Relaxed structures from a DFT study of N on O's site in amorphous In-Ga-Zn oxide (In:Ga:Zn = 1:1:2)

They can include metastable forms and reference structures, such as a clean host or a free molecule. Learned potentials proposed many of the starting structures, and made any amorphous part.

A periodic cell (Ga18In18NO89Zn36, charge +1), relaxed in r2SCAN:
162
Lattice="12.8336 0 0 0 12.8336 0 0 0 12.8336" pbc="T T T"
O 11.824 5.171 0.049
Zn 5.621 12.381 0.045
O 2.147 12.687 0.018
O 8.268 5.825 0.142
O 3.026 7.041 0.085
Zn 4.897 7.813 0.104
O 7.884 9.286 0.065
Zn 0.236 3.416 0.151
O 7.5 12.655 0.674
O 12.184 12.732 0.871
Zn 8.232 7.529 0.974
O 3.701 2.093 1.138
Ga 8.142 1.604 1.16
O 10.259 7.754 1.179
Ga 2.119 1.201 1.344
O 0.721 7.218 1.291
O 1.592 10.067 1.301
O 9.937 1.315 1.364
O 9.948 10.629 1.393
Zn 7.935 10.768 1.394
Zn 3.004 11.332 1.391
O 5.617 4.632 1.494
O 4.839 11.53 1.572
O 0.745 2.354 1.651
Ga 2.348 6.475 1.72
In 11.731 6.434 1.873
O 5.324 7.751 1.943
Zn 4.155 3.583 2.232
In 10.769 12.423 2.289
Zn 10.402 9.143 2.584
O 2.598 4.892 2.666
In 6.288 6.025 2.843
O 2.487 0.079 2.857
O 7.764 2.14 2.858
O 7.95 7.227 2.853
Zn 1.065 8.927 2.877
Zn 0.846 3.633 2.998
O 7.07 10.544 3.099
O 2.624 7.639 3.176
O 12.199 4.999 3.253
O 12.045 8.473 3.264
Ga 5.364 11.183 3.299
Ga 4.392 8.215 3.432
Zn 1.076 11.997 3.721
O 9.229 12.425 3.675
O 12.135 12.598 3.888
O 4.601 2.831 4.05
Zn 6.499 2.958 3.977
O 4.219 9.911 4.04
Zn 3.744 0.954 4.165
O 9.415 9.413 4.282
Ga 8.398 10.943 4.311
O 4.868 6.664 4.418
O 1.087 10.224 4.445
In 9.045 1.522 4.454
O 7.045 4.86 4.489
Ga 8.459 7.831 4.498
O 5.267 12.545 4.526
In 2.934 5.796 4.625
O 0.84 3.471 4.894
O 9.771 6.57 4.94
Zn 11.944 9.56 4.86
Ga 12.572 4.949 5.08
Ga 8.825 5.025 5.233
O 1.054 6.278 5.297
O 9.342 3.33 5.372
Zn 2.756 10.044 5.426
O 7.187 1.587 5.609
O 7.092 7.846 5.693
Ga 11.731 12.664 5.684
O 3.063 1.443 5.908
Ga 6.445 12.786 5.944
O 10.292 0.875 6.048
O 7.707 11.394 5.957
O 11.156 10.937 6.092
Zn 1.293 2.176 6.228
In 4.39 2.905 6.326
O 3.789 4.968 6.308
In 6.121 5.898 6.305
O 2.773 8.249 6.367
O 12.145 8.308 6.384
O 0.411 0.421 6.587
O 11.607 5.067 6.612
Zn 10.741 6.861 6.628
Ga 1.015 7.593 6.564
O 2.867 11.505 6.733
Zn 7.895 2.978 6.879
O 8.151 5.348 6.946
Zn 7.08 9.311 6.95
O 6.103 3.745 7.14
Zn 9.393 11.341 7.153
O 5.197 9.72 7.259
Ga 4.172 8.232 7.645
Zn 11.922 9.918 7.569
O 5.665 12.643 7.613
Ga 4.386 11.31 7.68
Ga 1.462 12.244 7.736
O 1.409 3.426 7.815
O 8.752 9.644 7.766
Zn 10.383 1.558 7.858
Zn 2.881 4.704 7.999
O 5.383 6.908 7.998
Zn 12.478 4.12 8.05
O 0.789 7.019 8.276
O 0.676 10.718 8.288
O 3.939 2.928 8.514
O 9.005 2.88 8.482
O 10.047 6.842 8.473
O 10.096 12.5 8.501
In 8.956 5.053 8.847
O 11.831 2.325 8.887
O 3.274 8.536 9.237
O 1.779 0.484 9.345
Zn 2.246 2.439 9.304
In 5.734 3.524 9.294
O 11.449 9.229 9.31
Ga 2.09 7.196 9.535
In 9.275 8.703 9.494
O 4.097 11.486 9.511
O 3.088 5.68 9.618
In 11.844 7.165 9.642
O 6.768 1.742 9.734
O 12.249 5.098 9.8
In 5.764 12.814 9.799
O 7.089 5.017 9.867
Zn 6.174 6.803 9.861
Zn 12.822 1.1 10.07
O 7.26 8.436 10.09
Zn 0.191 10.278 10.099
Ga 10.502 12.047 10.185
Zn 11.35 3.474 10.443
In 8.544 2.367 10.61
Zn 3.702 9.857 10.566
O 12.269 12.135 10.714
O 9.624 4.236 10.755
O 0.869 7.284 10.943
Zn 2.8 12.465 10.892
O 9.56 10.647 10.992
O 10.236 7.522 11.134
O 6.742 11.455 11.097
O 9.665 0.637 11.208
O 2.246 2.849 11.244
O 1.893 10.347 11.245
O 5.054 3.698 11.376
Zn 0.487 5.354 11.417
Ga 6.747 9.588 11.415
O 4.558 0.446 11.512
O 12.235 2.256 11.642
In 3.639 5.297 11.617
O 5.451 6.4 11.684
O 4.984 9.424 11.902
Zn 8.408 12.102 11.853
N 1.903 4.111 12.027
Zn 4.017 2.229 12.081
Zn 9.988 5.696 12.108
O 12.342 9.61 12.173
In 6.696 4.633 12.438
In 10.316 9.244 12.449
O 7.698 2.679 12.55
In 1.333 8.551 12.573
Zn 11.087 1.187 12.689
In 0.429 11.429 12.666

A periodic cell (Ga18In18NO89Zn36, charge +1), relaxed in HSE06:
162
Lattice="12.8336 0 0 0 12.8336 0 0 0 12.8336" pbc="T T T"
O 11.824 5.172 0.041
O 2.14 12.693 0.023
Zn 0.266 3.399 0.121
O 8.258 5.815 0.125
O 3.011 7.028 0.08
Zn 4.88 7.804 0.095
O 7.89 9.284 0.066
Zn 5.623 12.399 0.063
O 7.505 12.659 0.67
O 12.171 12.703 0.866
Zn 8.248 7.513 0.972
O 3.703 2.105 1.13
Ga 8.154 1.604 1.163
O 10.27 7.751 1.18
Ga 2.131 1.207 1.349
O 0.719 7.218 1.284
O 1.6 10.064 1.285
O 9.942 1.305 1.356
O 9.949 10.627 1.399
Zn 7.939 10.763 1.397
Zn 2.998 11.349 1.391
O 5.638 4.629 1.527
O 0.764 2.363 1.639
O 4.835 11.537 1.582
Ga 2.344 6.482 1.721
In 11.738 6.427 1.842
O 5.307 7.743 1.938
Zn 4.154 3.586 2.24
In 10.762 12.423 2.286
Zn 10.402 9.138 2.591
O 2.599 4.908 2.675
O 2.489 0.093 2.862
O 7.779 2.127 2.862
In 6.276 6.04 2.858
O 7.934 7.23 2.852
Zn 1.07 8.952 2.873
Zn 0.811 3.635 2.994
O 7.07 10.564 3.101
O 12.197 5.03 3.249
O 2.619 7.647 3.171
O 12.056 8.513 3.262
Ga 5.365 11.188 3.304
Ga 4.385 8.222 3.42
Zn 1.071 12.025 3.734
O 9.239 12.426 3.683
O 12.118 12.575 3.887
O 4.624 2.829 4.049
Zn 6.522 2.97 3.971
O 4.229 9.909 4.039
Zn 3.767 0.958 4.177
O 9.392 9.409 4.274
Ga 8.399 10.948 4.309
O 4.862 6.681 4.413
O 1.114 10.245 4.444
In 9.041 1.511 4.466
O 7.036 4.879 4.494
Ga 8.451 7.828 4.494
O 5.272 12.533 4.544
In 2.945 5.819 4.618
O 0.761 3.426 4.878
O 9.755 6.571 4.945
Zn 11.982 9.576 4.868
Ga 12.567 4.942 5.075
Ga 8.817 5.027 5.228
O 9.317 3.332 5.346
O 1.075 6.244 5.319
Zn 2.768 10.046 5.438
O 7.196 1.568 5.617
O 7.097 7.83 5.7
Ga 11.725 12.662 5.683
O 3.075 1.472 5.905
O 10.31 0.896 6.041
O 7.716 11.392 5.956
Ga 6.452 12.776 5.96
O 11.16 10.936 6.104
Zn 1.292 2.174 6.22
In 4.389 2.932 6.314
O 3.787 4.974 6.289
In 6.136 5.897 6.319
O 2.764 8.246 6.38
O 12.16 8.302 6.377
O 0.424 0.4 6.565
O 11.611 5.072 6.605
Zn 10.739 6.855 6.63
Ga 1.016 7.571 6.568
O 2.876 11.503 6.757
Zn 7.893 2.981 6.869
O 8.155 5.335 6.944
Zn 7.074 9.293 6.959
O 6.099 3.746 7.13
Zn 9.392 11.318 7.165
O 5.19 9.716 7.273
Ga 4.168 8.228 7.65
Zn 11.941 9.902 7.571
O 5.683 12.624 7.631
Ga 4.392 11.307 7.7
Ga 1.46 12.242 7.736
O 1.415 3.433 7.804
O 8.736 9.635 7.793
Zn 10.37 1.551 7.867
Zn 12.486 4.126 8.049
Zn 2.887 4.713 7.992
O 5.382 6.909 7.991
O 0.777 7.031 8.284
O 0.67 10.729 8.303
O 8.986 2.872 8.486
O 3.951 2.96 8.506
O 10.041 6.826 8.485
O 10.089 12.491 8.505
In 8.948 5.039 8.841
O 11.83 2.328 8.877
O 3.269 8.534 9.237
O 1.774 0.491 9.34
Zn 2.262 2.436 9.278
In 5.744 3.517 9.29
O 11.444 9.213 9.308
Ga 2.077 7.207 9.537
In 9.278 8.688 9.499
O 4.103 11.492 9.525
O 3.078 5.699 9.612
In 11.833 7.161 9.646
O 6.756 1.74 9.755
O 7.085 5.014 9.833
O 12.243 5.106 9.801
In 5.771 12.806 9.814
Zn 6.185 6.798 9.87
Zn 12.811 1.097 10.064
O 7.275 8.427 10.105
Zn 0.177 10.283 10.108
Ga 10.492 12.048 10.187
Zn 11.352 3.474 10.431
In 8.53 2.37 10.617
Zn 3.698 9.855 10.568
O 9.618 4.222 10.739
O 12.256 12.137 10.72
O 0.862 7.297 10.943
Zn 2.801 12.473 10.89
O 9.569 10.648 11.005
O 10.238 7.533 11.137
O 6.747 11.449 11.091
O 9.651 0.644 11.196
O 2.249 2.869 11.223
O 1.887 10.343 11.255
O 5.063 3.708 11.375
Zn 0.484 5.366 11.416
Ga 6.756 9.585 11.418
O 4.562 0.449 11.514
O 12.227 2.254 11.635
In 3.639 5.296 11.592
O 5.445 6.38 11.69
Zn 8.407 12.101 11.85
O 4.994 9.408 11.888
N 1.917 4.109 11.984
Zn 4.016 2.239 12.073
Zn 9.979 5.683 12.093
O 12.339 9.617 12.184
In 6.681 4.623 12.472
In 10.319 9.248 12.455
O 7.701 2.684 12.559
In 1.317 8.551 12.575
Zn 11.093 1.165 12.679
In 0.435 11.424 12.669

A periodic cell (Ga18In18NO89Zn36, net moment 1 μB), relaxed in r2SCAN:
162
Lattice="12.8336 0 0 0 12.8336 0 0 0 12.8336" pbc="T T T"
O 2.205 12.621 0.007
O 3.018 7.241 0.068
Zn 4.867 7.909 0.066
O 7.836 9.357 0.062
Zn 5.718 12.348 0.071
O 11.449 5.379 0.178
O 8.109 5.919 0.203
Zn 11.787 1.675 0.487
O 7.604 12.711 0.685
Zn 8.114 7.64 1.041
Ga 8.302 1.659 1.122
O 3.639 2.113 1.123
O 12.471 12.751 1.124
O 10.125 7.855 1.229
O 0.792 2.433 1.334
O 0.631 7.191 1.278
Zn 3.062 11.235 1.303
Ga 2.121 1.105 1.365
O 10.124 1.406 1.395
O 1.58 10.087 1.364
O 9.939 10.686 1.38
Zn 7.934 10.827 1.402
O 5.551 4.606 1.49
Ga 2.199 6.196 1.467
O 4.869 11.528 1.58
O 5.425 7.785 1.873
In 11.597 6.521 1.976
Zn 4.106 3.554 2.285
In 10.783 12.409 2.255
Zn 10.379 9.215 2.604
O 2.531 4.775 2.717
O 7.869 2.189 2.816
Zn 0.734 3.645 2.837
In 6.294 5.997 2.806
Zn 1.076 8.774 2.839
O 2.463 0.064 2.886
O 7.946 7.197 2.909
O 2.615 7.476 3.027
O 7.076 10.546 3.104
O 12.004 8.438 3.249
O 12.153 5.013 3.272
Ga 4.34 8.148 3.286
Ga 5.35 11.121 3.31
Zn 1.038 11.835 3.565
O 9.215 12.436 3.636
Zn 6.533 2.917 3.928
O 12.111 12.439 3.886
O 4.641 2.748 4.041
O 4.18 9.83 3.968
Zn 3.716 0.883 4.208
O 4.87 6.652 4.346
O 9.394 9.417 4.298
Ga 8.402 10.96 4.316
In 9.09 1.53 4.44
O 1.096 10.105 4.403
O 7.03 4.832 4.467
In 2.914 5.823 4.547
Ga 8.448 7.833 4.538
O 5.243 12.472 4.552
O 0.649 3.267 4.747
Zn 11.987 9.516 4.861
O 9.766 6.562 4.954
Ga 12.555 4.826 5.092
Ga 8.791 5.026 5.224
O 9.335 3.338 5.38
O 1.054 6.147 5.358
Zn 2.755 9.965 5.404
O 7.202 1.559 5.561
O 7.071 7.845 5.726
Ga 11.727 12.598 5.673
O 3.051 1.449 5.921
Ga 6.45 12.77 5.937
O 10.33 0.875 6.02
O 7.725 11.396 5.967
O 11.15 10.872 6.097
Zn 1.248 2.133 6.163
In 4.379 2.936 6.268
O 3.765 4.989 6.264
In 6.084 5.905 6.28
O 2.747 8.193 6.393
O 12.154 8.236 6.368
O 0.404 0.361 6.545
Zn 10.767 6.787 6.636
Ga 1.005 7.495 6.597
O 11.639 5.002 6.665
O 2.886 11.45 6.679
Zn 7.88 2.954 6.847
O 8.125 5.379 6.933
Zn 7.045 9.284 7.007
O 6.106 3.747 7.091
Zn 9.408 11.308 7.165
O 5.165 9.689 7.333
Zn 11.903 9.828 7.567
O 5.678 12.627 7.606
Ga 4.114 8.207 7.709
Ga 4.373 11.313 7.692
Ga 1.445 12.15 7.663
Zn 10.404 1.559 7.843
O 1.391 3.395 7.76
O 8.744 9.617 7.764
Zn 2.848 4.708 7.97
O 5.329 6.867 8.01
Zn 12.499 4.129 8.188
O 0.695 10.606 8.221
O 0.759 6.953 8.319
O 8.988 2.865 8.442
O 3.945 2.981 8.443
O 10.074 6.794 8.485
O 10.2 12.471 8.454
In 8.949 5.026 8.816
O 11.781 2.349 8.953
Zn 2.289 2.31 9.146
O 1.712 0.397 9.2
In 5.727 3.556 9.252
O 3.236 8.476 9.319
O 11.475 9.166 9.328
In 9.286 8.713 9.501
O 4.064 11.563 9.509
Ga 2.013 7.154 9.628
O 6.734 1.781 9.725
O 2.959 5.594 9.672
In 11.819 7.086 9.711
O 7.083 5.032 9.848
Zn 6.181 6.825 9.849
In 5.788 12.811 9.798
Zn 12.806 1.062 10.011
O 12.354 5.056 10.022
O 7.244 8.465 10.067
Zn 0.199 10.257 10.054
Ga 10.502 12.094 10.189
In 8.544 2.368 10.582
Zn 11.355 3.475 10.592
Zn 3.594 9.963 10.56
O 9.608 4.25 10.744
O 12.282 12.111 10.714
Zn 2.809 0.089 10.912
O 0.782 7.276 11.021
O 9.576 10.65 10.962
O 9.601 0.649 11.103
O 2.458 2.183 11.089
O 10.148 7.55 11.131
O 6.788 11.474 11.082
O 1.787 10.229 11.261
O 5.032 3.759 11.358
Ga 6.721 9.621 11.385
O 4.705 0.441 11.571
O 12.432 2.27 11.635
In 3.653 5.378 11.619
O 5.442 6.458 11.662
Zn 8.448 12.128 11.836
Zn 0.17 5.547 11.942
O 4.951 9.517 11.857
Zn 4.199 2.223 12.122
Zn 9.784 5.771 12.122
Zn 1.246 3.081 12.284
O 12.275 9.637 12.314
In 6.656 4.644 12.444
O 7.736 2.721 12.548
In 10.265 9.257 12.457
In 1.296 8.585 12.62
In 0.416 11.449 12.631
N 1.912 4.872 12.751

A periodic cell (Ga18In18NO89Zn36, net moment 1 μB), relaxed in HSE06:
162
Lattice="12.8336 0 0 0 12.8336 0 0 0 12.8336" pbc="T T T"
O 3.006 7.242 0.048
O 2.196 12.627 0.011
Zn 4.859 7.907 0.062
O 7.841 9.355 0.063
Zn 5.721 12.371 0.102
O 11.436 5.378 0.198
O 8.104 5.913 0.181
Zn 11.812 1.674 0.495
O 7.609 12.709 0.682
Zn 8.133 7.622 1.035
Ga 8.311 1.657 1.125
O 3.639 2.129 1.113
O 12.461 12.734 1.121
O 10.136 7.858 1.228
O 0.806 2.435 1.323
O 0.628 7.193 1.257
O 1.586 10.081 1.342
Zn 3.052 11.257 1.304
Ga 2.131 1.115 1.363
O 10.129 1.396 1.377
O 9.944 10.686 1.388
Zn 7.94 10.819 1.407
O 5.582 4.604 1.528
Ga 2.205 6.229 1.467
O 4.862 11.534 1.596
O 5.4 7.776 1.877
In 11.608 6.533 1.97
In 10.776 12.414 2.248
Zn 4.111 3.558 2.286
Zn 10.375 9.212 2.611
O 2.539 4.8 2.702
O 7.879 2.172 2.821
Zn 0.727 3.659 2.82
In 6.278 6.021 2.828
Zn 1.075 8.802 2.828
O 2.463 0.083 2.887
O 7.928 7.207 2.908
O 2.604 7.487 3.023
O 7.074 10.564 3.108
O 12.009 8.449 3.244
O 12.16 5.037 3.267
Ga 4.326 8.154 3.287
Ga 5.349 11.123 3.32
Zn 1.026 11.872 3.577
O 9.222 12.438 3.64
Zn 6.551 2.935 3.921
O 12.089 12.434 3.881
O 4.658 2.755 4.038
O 4.185 9.83 3.973
Zn 3.738 0.891 4.213
O 4.853 6.664 4.347
O 9.373 9.416 4.292
Ga 8.402 10.967 4.315
O 1.109 10.129 4.396
In 9.077 1.516 4.455
O 7.021 4.853 4.474
In 2.916 5.826 4.537
Ga 8.439 7.832 4.536
O 5.247 12.464 4.569
O 0.647 3.271 4.728
Zn 12.02 9.517 4.866
O 9.748 6.563 4.961
Ga 12.569 4.83 5.081
Ga 8.784 5.028 5.22
O 9.309 3.337 5.353
O 1.072 6.145 5.358
Zn 2.756 9.972 5.412
O 7.203 1.546 5.571
O 7.073 7.828 5.734
Ga 11.716 12.595 5.668
O 3.066 1.475 5.917
O 10.339 0.889 6.016
O 7.735 11.402 5.965
Ga 6.452 12.763 5.953
Zn 1.251 2.135 6.145
O 11.152 10.87 6.099
In 4.377 2.963 6.256
O 3.754 4.993 6.253
In 6.097 5.903 6.3
O 2.738 8.203 6.411
O 12.167 8.228 6.366
O 0.415 0.346 6.509
O 11.655 5.001 6.649
Zn 10.769 6.776 6.637
Ga 1.01 7.482 6.604
O 2.891 11.449 6.701
Zn 7.875 2.963 6.837
O 8.13 5.361 6.934
Zn 7.037 9.256 7.027
O 6.097 3.754 7.083
Zn 9.404 11.287 7.173
O 5.159 9.687 7.362
Zn 11.914 9.817 7.564
O 5.691 12.607 7.625
Ga 4.106 8.205 7.717
Ga 4.373 11.312 7.713
Ga 1.436 12.152 7.655
O 1.396 3.392 7.754
O 8.732 9.607 7.79
Zn 10.384 1.547 7.853
Zn 2.848 4.707 7.974
O 5.326 6.87 8.007
Zn 12.504 4.123 8.181
O 0.682 10.621 8.226
O 0.759 6.945 8.322
O 8.966 2.859 8.447
O 3.958 3.006 8.437
O 10.072 6.772 8.494
O 10.197 12.457 8.457
In 8.941 5.012 8.815
O 11.777 2.348 8.94
Zn 2.314 2.288 9.115
O 1.698 0.399 9.185
In 5.734 3.55 9.248
O 3.226 8.462 9.324
O 11.473 9.149 9.322
In 9.295 8.7 9.508
O 4.063 11.573 9.525
Ga 2.001 7.149 9.637
O 6.716 1.78 9.742
O 2.948 5.594 9.689
In 11.815 7.081 9.708
O 7.075 5.028 9.812
In 5.797 12.8 9.812
Zn 6.194 6.819 9.862
Zn 12.798 1.061 10.01
O 12.342 5.061 10.026
O 7.265 8.452 10.081
Zn 0.187 10.268 10.056
Ga 10.493 12.093 10.192
In 8.523 2.369 10.587
Zn 11.349 3.469 10.573
Zn 3.592 9.954 10.561
O 9.596 4.232 10.733
O 12.27 12.113 10.722
Zn 2.817 0.089 10.909
O 0.77 7.276 11.021
O 9.589 10.646 10.974
O 9.575 0.649 11.076
O 2.476 2.161 11.067
O 10.159 7.556 11.133
O 6.803 11.462 11.059
O 1.781 10.228 11.264
O 5.045 3.767 11.368
Ga 6.735 9.618 11.385
O 4.723 0.433 11.579
O 12.423 2.274 11.627
In 3.668 5.378 11.613
O 5.445 6.442 11.676
O 4.966 9.504 11.84
Zn 8.446 12.122 11.833
Zn 0.142 5.559 11.951
Zn 4.203 2.219 12.108
Zn 9.783 5.757 12.115
Zn 1.256 3.062 12.247
O 12.274 9.647 12.317
In 6.649 4.63 12.487
In 10.274 9.257 12.461
O 7.735 2.721 12.557
In 1.287 8.589 12.609
In 0.416 11.447 12.633
N 1.925 4.879 12.749

A periodic cell (Ga18In18NO89Zn36, charge -1), relaxed in r2SCAN:
162
Lattice="12.8336 0 0 0 12.8336 0 0 0 12.8336" pbc="T T T"
O 2.224 12.601 0.032
O 11.472 5.414 0.122
O 3.019 7.328 0.112
Zn 4.865 7.915 0.072
O 7.828 9.356 0.056
Zn 5.713 12.389 0.103
O 8.093 5.921 0.181
Zn 11.839 1.675 0.537
O 7.606 12.715 0.688
Zn 8.108 7.636 1.033
Ga 8.313 1.671 1.116
O 3.686 2.063 1.148
O 12.442 12.705 1.121
O 10.121 7.847 1.216
O 0.641 7.21 1.314
Zn 3.071 11.209 1.318
Ga 2.154 1.075 1.398
O 10.132 1.412 1.399
O 0.793 2.338 1.429
Ga 2.171 6.123 1.371
O 1.561 10.101 1.391
O 9.918 10.673 1.385
Zn 7.917 10.817 1.397
O 5.571 4.583 1.511
O 4.881 11.508 1.584
In 11.607 6.505 1.944
O 5.459 7.794 1.878
In 10.763 12.399 2.25
Zn 4.084 3.556 2.273
Zn 10.376 9.199 2.599
O 2.53 4.769 2.724
O 7.874 2.19 2.815
Zn 0.754 3.633 2.846
In 6.302 5.997 2.807
Zn 1.077 8.723 2.841
O 2.487 0.012 2.908
O 7.97 7.181 2.905
O 2.627 7.47 3.053
O 7.079 10.546 3.111
O 12.147 4.999 3.26
Ga 4.341 8.141 3.275
O 11.988 8.424 3.255
Ga 5.352 11.116 3.321
Zn 1.023 11.785 3.517
O 9.21 12.441 3.643
Zn 6.525 2.921 3.908
O 12.103 12.398 3.876
O 4.639 2.741 4.042
O 4.189 9.824 3.971
Zn 3.712 0.872 4.223
O 4.889 6.649 4.348
O 9.395 9.418 4.298
Ga 8.404 10.96 4.321
In 9.091 1.536 4.445
O 1.09 10.077 4.406
O 7.037 4.827 4.467
In 2.909 5.84 4.528
Ga 8.456 7.831 4.534
O 5.25 12.471 4.56
O 0.638 3.263 4.762
Zn 11.98 9.515 4.854
O 9.769 6.561 4.964
Ga 12.545 4.824 5.085
Ga 8.793 5.027 5.23
O 1.043 6.147 5.347
O 9.341 3.341 5.381
Zn 2.754 9.962 5.395
O 7.206 1.564 5.565
O 7.079 7.846 5.719
Ga 11.728 12.591 5.66
O 3.047 1.451 5.929
Ga 6.455 12.776 5.943
O 10.346 0.886 6.019
O 7.731 11.405 5.971
O 11.141 10.872 6.099
Zn 1.24 2.129 6.173
In 4.369 2.949 6.261
O 3.751 4.996 6.252
In 6.078 5.908 6.271
O 2.749 8.189 6.383
O 12.147 8.238 6.362
O 0.401 0.351 6.535
Zn 10.775 6.784 6.643
Ga 1.002 7.497 6.581
O 11.633 4.995 6.663
O 2.883 11.444 6.679
Zn 7.873 2.963 6.851
O 8.121 5.375 6.936
Zn 7.039 9.275 7.009
O 6.096 3.755 7.091
Zn 9.407 11.309 7.173
O 5.165 9.703 7.32
Zn 11.9 9.824 7.564
O 5.677 12.634 7.609
Ga 4.116 8.217 7.697
Ga 4.369 11.323 7.696
Ga 1.434 12.142 7.662
O 1.378 3.386 7.77
O 8.735 9.621 7.766
Zn 10.424 1.563 7.851
Zn 2.819 4.713 7.957
O 5.349 6.894 7.996
Zn 12.484 4.125 8.2
O 0.692 10.593 8.22
O 0.753 6.957 8.298
O 8.993 2.869 8.434
O 3.934 2.99 8.437
O 10.07 6.8 8.486
O 10.193 12.477 8.458
In 8.953 5.028 8.82
O 11.778 2.351 8.99
O 1.703 0.385 9.185
Zn 2.292 2.296 9.151
In 5.71 3.567 9.257
O 3.233 8.518 9.293
O 11.459 9.178 9.323
In 9.278 8.716 9.5
O 4.068 11.576 9.514
O 2.999 5.654 9.613
Ga 2.011 7.19 9.601
O 6.737 1.795 9.715
In 11.819 7.099 9.72
O 7.08 5.036 9.846
In 5.792 12.823 9.805
Zn 6.161 6.823 9.854
O 12.346 5.072 10.002
Zn 0.001 1.087 10.064
O 7.235 8.462 10.062
Zn 0.198 10.249 10.059
Ga 10.51 12.107 10.194
In 8.549 2.379 10.578
Zn 3.594 9.971 10.567
Zn 11.389 3.496 10.655
O 9.618 4.249 10.741
O 12.287 12.115 10.716
Zn 2.814 0.07 10.919
O 0.776 7.363 10.971
O 9.583 10.66 10.968
O 9.594 0.655 11.101
O 2.448 2.103 11.085
O 10.131 7.563 11.125
O 6.807 11.473 11.052
O 5.006 3.765 11.347
O 1.791 10.257 11.265
Ga 6.719 9.628 11.376
O 4.726 0.448 11.583
In 3.583 5.396 11.605
O 12.465 2.284 11.679
O 5.405 6.451 11.657
Zn 8.445 12.131 11.835
Zn 0.252 5.542 11.908
O 4.956 9.526 11.853
Zn 4.171 2.233 12.122
Zn 9.782 5.778 12.117
O 12.278 9.636 12.312
Zn 1.324 3.08 12.364
In 6.622 4.652 12.437
O 7.735 2.729 12.546
In 10.268 9.261 12.455
In 1.304 8.588 12.63
In 0.429 11.445 12.628
N 1.903 4.863 12.716

A periodic cell (Ga18In18NO89Zn36, charge -1), relaxed in HSE06:
162
Lattice="12.8336 0 0 0 12.8336 0 0 0 12.8336" pbc="T T T"
O 7.824 9.359 0.047
O 2.227 12.6 0.037
O 11.474 5.419 0.124
O 3.01 7.331 0.101
Zn 4.858 7.914 0.062
O 8.09 5.915 0.157
Zn 5.671 12.554 0.261
Zn 11.862 1.659 0.533
O 7.593 12.72 0.673
Zn 8.124 7.623 1.018
Ga 8.331 1.677 1.115
O 3.72 2.046 1.141
O 12.436 12.687 1.12
O 10.131 7.847 1.214
Ga 2.173 6.119 1.347
O 0.646 7.204 1.3
Zn 3.061 11.212 1.321
Ga 2.178 1.077 1.397
O 10.14 1.398 1.378
O 0.819 2.334 1.418
O 1.569 10.085 1.372
O 9.914 10.673 1.396
Zn 7.912 10.807 1.394
O 5.599 4.583 1.539
O 4.859 11.536 1.64
In 11.621 6.511 1.928
O 5.43 7.789 1.881
In 10.757 12.399 2.243
Zn 4.097 3.551 2.27
Zn 10.367 9.192 2.606
O 2.542 4.779 2.706
O 7.881 2.165 2.817
Zn 0.751 3.639 2.831
In 6.288 6.02 2.819
Zn 1.079 8.738 2.833
O 2.479 0.037 2.92
O 7.948 7.199 2.9
O 2.618 7.475 3.062
O 7.077 10.573 3.116
O 12.153 5.017 3.248
O 11.994 8.438 3.246
Ga 4.327 8.14 3.28
Ga 5.35 11.112 3.359
Zn 1.01 11.825 3.542
O 9.219 12.444 3.648
Zn 6.546 2.94 3.903
O 12.078 12.397 3.875
O 4.657 2.743 4.039
O 4.199 9.813 3.993
Zn 3.732 0.877 4.234
O 4.878 6.65 4.347
O 9.372 9.418 4.292
Ga 8.406 10.97 4.322
O 1.102 10.102 4.4
In 9.077 1.52 4.463
O 7.033 4.848 4.465
In 2.907 5.84 4.509
Ga 8.443 7.832 4.531
O 5.251 12.462 4.594
O 0.628 3.261 4.743
Zn 12.01 9.516 4.856
O 9.748 6.566 4.969
Ga 12.555 4.826 5.069
Ga 8.787 5.029 5.223
O 9.319 3.341 5.35
O 1.056 6.139 5.346
Zn 2.751 9.967 5.411
O 7.208 1.553 5.577
O 7.078 7.834 5.728
Ga 11.712 12.588 5.661
O 3.057 1.479 5.927
O 10.347 0.894 6.022
O 7.743 11.416 5.972
Ga 6.458 12.773 5.97
O 11.14 10.868 6.103
Zn 1.239 2.132 6.158
In 4.363 2.975 6.247
O 3.733 4.999 6.233
In 6.088 5.908 6.28
O 2.739 8.199 6.402
O 12.159 8.231 6.356
O 0.408 0.337 6.502
O 11.643 4.994 6.641
Zn 10.775 6.775 6.643
Ga 1.005 7.481 6.582
O 2.883 11.443 6.709
Zn 7.867 2.979 6.841
O 8.123 5.353 6.933
Zn 7.03 9.246 7.04
O 6.083 3.765 7.077
Zn 9.402 11.291 7.191
O 5.159 9.709 7.361
Zn 11.912 9.812 7.561
O 5.681 12.624 7.631
Ga 4.109 8.219 7.705
Ga 4.364 11.33 7.726
Ga 1.422 12.148 7.66
O 1.379 3.383 7.765
O 8.728 9.606 7.787
Zn 10.4 1.55 7.869
Zn 2.815 4.715 7.952
O 5.345 6.9 7.984
Zn 12.486 4.122 8.19
O 0.675 10.613 8.232
O 0.749 6.954 8.298
O 8.969 2.864 8.439
O 3.942 3.015 8.43
O 10.068 6.777 8.494
O 10.193 12.462 8.473
In 8.945 5.015 8.819
O 11.771 2.351 8.982
Zn 2.314 2.279 9.125
O 1.685 0.395 9.173
In 5.715 3.558 9.249
O 3.223 8.514 9.297
O 11.458 9.158 9.317
In 9.287 8.705 9.51
O 4.05 11.606 9.54
O 2.993 5.665 9.609
Ga 2 7.193 9.601
O 6.717 1.795 9.735
In 11.813 7.093 9.719
O 7.074 5.026 9.813
In 5.81 12.807 9.825
Zn 6.17 6.809 9.859
O 12.338 5.077 9.997
Zn 12.823 1.085 10.062
O 7.262 8.425 10.073
Zn 0.182 10.258 10.068
Ga 10.5 12.109 10.211
In 8.528 2.38 10.582
Zn 11.388 3.494 10.637
Zn 3.594 9.967 10.57
O 9.608 4.231 10.73
O 12.276 12.12 10.734
Zn 2.83 0.063 10.915
O 6.89 11.416 10.881
O 0.767 7.369 10.966
O 9.611 10.652 10.99
O 9.56 0.654 11.09
O 2.467 2.085 11.073
O 10.146 7.569 11.128
O 5.018 3.774 11.347
Ga 6.733 9.626 11.35
O 1.787 10.255 11.272
O 4.766 0.439 11.61
In 3.585 5.393 11.585
O 12.468 2.291 11.674
O 5.397 6.433 11.662
O 4.976 9.515 11.831
Zn 8.409 12.117 11.809
Zn 0.253 5.55 11.904
Zn 4.176 2.236 12.098
Zn 9.786 5.767 12.107
Zn 1.335 3.07 12.347
O 12.283 9.64 12.321
In 6.611 4.647 12.466
In 10.282 9.261 12.461
O 7.731 2.732 12.554
In 1.3 8.585 12.623
In 0.435 11.438 12.635
N 1.917 4.861 12.694
